Relaxed crystal structures

Nd10Bi3Te3 (P-62m), relaxed in r2SCAN+rVV10:
{"group": "P-62m", "cell": {"a": 9.384, "c": 6.415}, "sites": [["Nd", "3f", 0.2538, 0, 0], ["Nd", "3g", 0.7465, 0, 0.5], ["Nd", "4h", "1/3", "2/3", 0.2505], ["Bi", "3f", 0.6142, 0, 0], ["Te", "3g", 0.3835, 0, 0.5]]}

Hf4Bi3Te (Pmmn), relaxed in r2SCAN+rVV10:
{"group": "Pmmn", "origin": 2, "cell": {"a": 5.331, "b": 10.671, "c": 7.235}, "sites": [["Hf", "2a", 0.25, 0.25, 0.1219], ["Hf", "2b", 0.25, 0.75, 0.1244], ["Hf", "4e", 0.25, 0.5012, 0.8804], ["Bi", "2a", 0.25, 0.25, 0.6918], ["Bi", "4e", 0.25, 0.5006, 0.3106], ["Te", "2b", 0.25, 0.75, 0.7136]]}

Hf4Bi3Te (P-6m2), relaxed in r2SCAN+rVV10:
{"group": "P-6m2", "cell": {"a": 4.281, "c": 13.029}, "sites": [["Hf", "2g", 0, 0, 0.1208], ["Hf", "2g", 0, 0, 0.3744], ["Te", "1c", "1/3", "2/3", 0], ["Bi", "2i", "2/3", "1/3", 0.2481], ["Bi", "1d", "1/3", "2/3", 0.5]]}

Sc3Bi2Te (C2/m), relaxed in r2SCAN+rVV10:
{"group": "C2/m", "cell": {"a": 7.278, "b": 12.61, "c": 7.28, "beta": 109.48}, "sites": [["Sc", "4i", 0.2524, 0, 0.7517], ["Sc", "8j", 0.2502, 0.1658, 0.2478], ["Bi", "2a", 0, 0, 0], ["Bi", "2d", 0, 0.5, 0.5], ["Bi", "4g", 0, 0.3329, 0], ["Te", "4h", 0, 0.1666, 0.5]]}

La4Bi2Te (I-42d), relaxed in r2SCAN+rVV10:
{"group": "I-42d", "cell": {"a": 9.729, "c": 9.803}, "sites": [["La", "16e", 0.0729, 0.183, 0.3019], ["Bi", "8d", 0.3796, 0.25, 0.125], ["Te", "4a", 0, 0, 0]]}

Y3BiTe2 (Immm), relaxed in r2SCAN+rVV10:
{"group": "Immm", "cell": {"a": 4.393, "b": 6.191, "c": 13.088}, "sites": [["Y", "2a", 0, 0, 0], ["Y", "4i", 0, 0, 0.3333], ["Bi", "2d", 0.5, 0, 0.5], ["Te", "4j", 0.5, 0, 0.1665]]}

Sc3Bi2Te (P-62m), relaxed in r2SCAN+rVV10:
{"group": "P-62m", "cell": {"a": 7.319, "c": 6.903}, "sites": [["Sc", "6i", 0.3326, 0, 0.2514], ["Bi", "1a", 0, 0, 0], ["Te", "2c", "1/3", "2/3", 0], ["Bi", "3g", 0.6663, 0, 0.5]]}

La4Bi2Te (I4/mmm), relaxed in r2SCAN+rVV10:
{"group": "I4/mmm", "cell": {"a": 4.644, "c": 44.888}, "sites": [["La", "4c", 0, 0.5, 0], ["Bi", "4e", 0, 0, 0.0586], ["La", "4e", 0, 0, 0.138], ["Bi", "4e", 0, 0, 0.2118], ["La", "4e", 0, 0, 0.2854], ["Te", "4e", 0, 0, 0.3571], ["La", "4e", 0, 0, 0.4271]]}
